Relaxed structures from a DFT study of interstitial F in amorphous In-Ga-Zn oxide (In:Ga:Zn = 1:4:1)

They can include metastable forms and reference structures, such as a clean host or a free molecule. Learned potentials proposed many of the starting structures, and made any amorphous part.

A periodic cell (FGa48In12O102Zn12, charge -1), relaxed in r2SCAN:
175
Lattice="12.8658 0 0 0 12.8658 0 0 0 12.8658" pbc="T T T"
O 10.288 1.612 0.136
O 8.829 11.716 0.091
O 12.516 3.562 0.406
Ga 9.762 6.687 0.394
O 7.412 1.849 0.483
Ga 8.791 0.603 0.638
O 1.772 6.91 0.571
In 6.602 7.124 0.576
Zn 8.101 9.938 0.612
O 4.224 0.485 0.742
Ga 7.986 3.832 0.733
Zn 4.689 4.535 0.744
Ga 4.207 11.33 0.728
O 11.541 6.997 0.836
O 9.64 4.783 0.879
O 0.203 9.283 0.897
O 2.297 11.636 1.068
Zn 12.133 5.222 1.242
Ga 5.716 1.538 1.274
Ga 11.545 2.261 1.327
In 2.024 0.873 1.446
O 6.484 9.046 1.376
O 6.705 5.163 1.454
O 12.788 0.984 1.825
O 3.111 4.526 1.897
Ga 1.989 5.942 2.102
O 9.289 9.932 2.139
O 9.14 6.934 2.233
O 5.349 3.048 2.255
O 9.292 0.383 2.447
O 4.438 10.755 2.515
O 8.143 3.35 2.639
Ga 12.542 9.567 2.578
O 11.78 11.309 2.614
O 6.372 0.498 2.736
Ga 9.929 11.534 2.669
O 0.402 5.375 2.792
O 10.991 3.096 2.861
O 2.458 2.101 3.046
Ga 5.687 9.421 2.955
Zn 2.562 10.887 3.019
In 9.505 4.966 3.06
O 2.928 7.227 3.091
Ga 9.639 8.408 3.126
Ga 3.797 3.386 3.269
Ga 6.537 4.299 3.289
Ga 12.784 12.69 3.263
O 1.246 9.652 3.517
O 1.707 12.568 3.604
O 5.725 7.725 3.736
O 11.34 8.741 3.694
In 8.066 1.531 3.832
O 4.854 4.825 4.012
Ga 4.335 6.534 4.068
O 6.491 10.669 4.115
Ga 5.686 12.342 4.094
O 7.622 5.556 4.279
Ga 11.292 2.26 4.473
Ga 2.062 8.24 4.452
O 8.385 8.637 4.501
O 9.49 11.448 4.505
Ga 2.789 0.983 4.563
O 10.638 5.678 4.577
O 11.793 0.453 4.654
O 4.226 2.187 4.759
In 12.751 5.443 4.846
O 6.91 3.094 4.911
O 0.487 7.462 4.909
Ga 7.242 7.241 5.011
Ga 8.063 10.381 5.001
O 4.025 12.354 4.952
O 9.625 2.051 5.212
O 3.374 9.394 5.151
O 12.486 3.3 5.341
O 6.763 0.438 5.381
Ga 12.069 8.749 5.522
O 3.459 6.849 5.643
Ga 10.931 11.899 5.614
Ga 5.718 2.019 5.791
O 12.183 10.612 5.79
O 1.721 4.852 5.895
O 1.888 1.522 6.149
Zn 7.697 4.497 6.077
Ga 3.495 11 6.138
Ga 1.105 3.212 6.409
Ga 10.164 6.042 6.373
O 6.119 7.728 6.411
O 10.638 8.071 6.472
Ga 4.383 8.343 6.511
O 8.421 6.763 6.561
O 1.772 11.516 6.601
O 8.03 10.659 6.787
O 11.924 5.789 6.911
Ga 9.716 2.521 7.042
O 9.408 4.324 6.967
Zn 7.966 12.694 7.032
O 0.411 8.661 7.122
O 4.788 10.138 7.115
O 10.168 12.552 7.11
Ga 2.556 6.036 7.191
Zn 9.133 8.83 7.236
O 6.438 5.076 7.408
Ga 1.876 0.291 7.521
O 5.21 2.352 7.505
Ga 0.558 10.414 7.56
O 8.252 1.642 7.713
O 3.198 7.797 7.823
Ga 12.634 7.139 7.929
O 11.228 2 7.965
Ga 7.05 6.828 7.96
O 3.443 4.591 8.054
O 3.545 12.657 8.184
O 0.941 3.218 8.262
Ga 5.227 4.106 8.293
In 6.452 10.386 8.338
O 6.448 12.539 8.361
Ga 11.4 12.819 8.447
O 7.749 8.681 8.525
O 0.456 0.349 8.648
O 1.241 6.211 8.574
O 11.993 10.932 8.608
Ga 5.048 0.956 8.818
F 5.47 7.28 8.92
Ga 12.104 3.219 9.008
O 1.921 10.211 9.038
Ga 2.504 3.54 9.253
O 11.614 7.695 9.379
Ga 2.979 8.69 9.374
Ga 7.993 1.539 9.522
O 7.988 6.361 9.541
O 3.478 2.053 9.649
O 11.163 4.662 9.601
Ga 3.263 11.489 9.648
O 6.309 2.173 9.864
O 4.346 9.964 9.878
O 9.246 2.745 10.122
O 5.212 4.665 10.085
O 10.878 0.086 10.227
In 8.986 4.764 10.272
In 11.897 9.701 10.309
O 6.915 10.413 10.43
Zn 1.666 6.17 10.497
Ga 11.531 6.233 10.492
O 4.899 12.787 10.494
In 8.296 8.27 10.572
O 12.502 2.312 10.676
Zn 5.026 6.5 10.717
O 3.167 7.386 10.685
O 9.851 9.771 10.713
In 0.365 0.204 10.771
O 8.109 0.168 10.764
O 1.949 4.209 10.875
Ga 6.55 12.125 11.036
Zn 10.56 1.805 11.117
Zn 9.588 11.644 11.091
O 2.35 12.24 11.074
Ga 6.033 3.438 11.163
O 0.678 8.753 11.282
O 9.935 6.323 11.391
O 6.17 8.031 11.444
Ga 5.348 9.681 11.464
In 3.635 1.251 11.587
O 0.076 6.078 11.598
O 12.577 11.351 11.638
O 7.535 4.263 11.833
Ga 0.769 3.252 11.882
O 1.688 1.672 12.371
In 1.419 10.44 12.409
O 4.895 2.824 12.473
O 3.654 9.67 12.598
O 5.777 11.235 12.562
Zn 3.34 7.707 12.692
O 8.473 8.005 12.73
O 4.727 6.315 12.82
Ga 0.187 7.653 12.774

A periodic cell (FGa48In12O102Zn12, charge -1), relaxed in HSE06:
175
Lattice="12.8658 0 0 0 12.8658 0 0 0 12.8658" pbc="T T T"
O 10.302 1.592 0.143
O 8.832 11.722 0.099
O 12.508 3.561 0.386
Ga 9.77 6.679 0.4
O 7.423 1.854 0.503
Ga 8.797 0.605 0.65
O 1.771 6.937 0.606
In 6.598 7.13 0.561
Zn 8.115 9.927 0.619
O 4.248 0.478 0.732
Ga 7.975 3.843 0.74
Zn 4.686 4.54 0.744
Ga 4.212 11.323 0.711
O 11.548 6.989 0.831
O 9.623 4.788 0.897
O 0.189 9.298 0.902
O 2.302 11.652 1.046
Zn 12.159 5.221 1.244
Ga 5.723 1.54 1.278
Ga 11.555 2.261 1.322
In 2.039 0.877 1.441
O 6.503 9.03 1.39
O 6.705 5.18 1.452
O 12.807 0.994 1.819
O 3.114 4.53 1.905
Ga 1.996 5.944 2.117
O 9.303 9.935 2.142
O 5.359 3.055 2.25
O 9.167 6.945 2.24
O 9.27 0.378 2.458
O 4.427 10.721 2.486
Ga 12.532 9.586 2.581
O 11.778 11.326 2.616
O 8.14 3.37 2.65
Ga 9.928 11.54 2.672
O 6.368 0.521 2.758
O 0.412 5.374 2.803
O 10.99 3.082 2.854
O 2.494 2.084 3.033
Ga 5.689 9.422 2.952
Zn 2.557 10.9 2.986
In 9.496 4.984 3.058
O 2.921 7.21 3.132
Ga 9.643 8.419 3.135
Ga 3.812 3.383 3.263
Ga 6.539 4.315 3.287
Ga 12.789 12.706 3.253
O 1.249 9.661 3.497
O 1.708 12.573 3.597
O 11.343 8.754 3.698
In 8.062 1.555 3.831
O 5.71 7.742 3.76
O 4.857 4.83 3.998
Ga 4.338 6.535 4.098
O 6.493 10.686 4.098
Ga 5.701 12.361 4.115
O 7.615 5.574 4.277
Ga 2.042 8.257 4.436
Ga 11.286 2.264 4.469
O 8.379 8.645 4.499
O 9.498 11.435 4.503
O 11.793 0.457 4.641
Ga 2.799 0.978 4.555
O 10.642 5.661 4.57
O 4.228 2.187 4.764
O 6.909 3.104 4.912
In 12.752 5.447 4.851
O 0.486 7.47 4.918
O 4.027 12.338 4.94
Ga 7.237 7.252 5.017
Ga 8.058 10.389 4.991
O 9.624 2.043 5.212
O 3.36 9.361 5.171
O 12.484 3.299 5.334
O 6.764 0.458 5.39
Ga 12.062 8.75 5.532
Ga 10.938 11.9 5.599
O 3.501 6.811 5.688
Ga 5.718 2.037 5.795
O 12.181 10.611 5.8
O 1.707 4.848 5.903
O 1.884 1.516 6.13
Zn 7.693 4.514 6.077
Ga 3.493 10.977 6.122
Ga 1.097 3.204 6.401
Ga 10.163 6.04 6.359
O 6.127 7.732 6.424
O 10.626 8.07 6.459
Ga 4.384 8.326 6.529
O 8.422 6.759 6.557
O 1.78 11.496 6.602
O 8.018 10.661 6.775
O 9.412 4.32 6.944
O 11.918 5.801 6.9
Ga 9.714 2.522 7.04
Zn 7.953 12.702 7.041
O 0.39 8.66 7.134
O 4.786 10.133 7.11
O 10.171 12.54 7.095
Ga 2.559 6.026 7.196
Zn 9.125 8.83 7.228
O 6.447 5.078 7.426
Ga 1.868 0.279 7.492
O 5.225 2.361 7.512
Ga 0.552 10.409 7.569
O 8.272 1.636 7.737
O 3.195 7.798 7.838
Ga 12.63 7.131 7.933
O 11.216 1.999 7.973
Ga 7.065 6.824 7.968
O 3.442 4.585 8.062
O 3.524 12.679 8.192
O 0.944 3.192 8.254
Ga 5.225 4.114 8.297
In 6.452 10.385 8.313
O 6.429 12.53 8.358
Ga 11.381 12.808 8.434
O 7.748 8.684 8.524
O 0.436 0.329 8.604
O 1.239 6.205 8.563
O 11.991 10.921 8.624
Ga 5.043 0.961 8.82
F 5.484 7.271 8.928
Ga 12.115 3.196 9.015
O 1.911 10.219 9.039
Ga 2.5 3.526 9.246
O 11.627 7.676 9.393
Ga 2.969 8.702 9.376
Ga 8.003 1.55 9.541
O 8.024 6.37 9.545
O 11.189 4.637 9.622
Ga 3.247 11.504 9.646
O 3.501 2.069 9.662
O 6.315 2.161 9.876
O 4.318 9.977 9.881
O 5.226 4.665 10.086
O 10.87 0.079 10.212
O 9.245 2.755 10.152
In 8.992 4.769 10.302
In 11.882 9.685 10.312
O 6.891 10.41 10.396
Zn 1.664 6.161 10.482
Ga 11.546 6.213 10.504
O 4.882 12.787 10.492
In 8.276 8.281 10.565
In 0.344 0.165 10.711
O 12.528 2.266 10.678
Zn 5.01 6.503 10.72
O 3.154 7.393 10.682
O 9.842 9.761 10.714
O 8.097 0.153 10.75
O 1.921 4.199 10.852
Ga 6.534 12.118 11.001
Zn 10.569 1.793 11.121
Zn 9.581 11.639 11.099
O 2.322 12.27 11.054
Ga 6.035 3.435 11.16
O 0.66 8.774 11.298
O 9.962 6.283 11.411
O 6.166 8.046 11.445
Ga 5.331 9.685 11.446
In 3.645 1.259 11.589
O 0.094 6.101 11.604
O 12.568 11.349 11.625
O 7.532 4.256 11.838
Ga 0.782 3.226 11.885
O 1.75 1.715 12.41
In 1.393 10.453 12.418
O 4.905 2.828 12.472
O 5.773 11.224 12.536
O 3.638 9.68 12.585
Zn 3.33 7.712 12.685
O 8.47 7.978 12.715
O 4.729 6.325 12.818
Ga 0.19 7.663 12.784
